Relaxed structures from a DFT study of gaseous PbH2; name: lead dihydride

They can include metastable forms and fragments. An ion may have rearranged or come apart. Learned potentials proposed many of the starting structures.

The neutral form of PbH2 (2 H and 1 Pb atoms, singlet), relaxed in ωB97X-D3(BJ):
3
pbc="F F F"
Pb 0.36 0.719 0.301
H -1.272 -0.085 0.501
H 0.911 -0.634 -0.802

The cation of PbH2 (2 H and 1 Pb atoms, charge +1, doublet), relaxed in ωB97X-D3(BJ):
3
pbc="F F F"
Pb 0.689 1.395 0.608
H -0.668 -0.617 -0.123
H -0.021 -0.779 -0.485

The anion of PbH2 (2 H and 1 Pb atoms, charge -1, doublet), relaxed in ωB97X-D3(BJ):
3
pbc="F F F"
Pb 0.319 0.784 0.215
H -1.282 -0.12 0.566
H 0.963 -0.664 -0.781
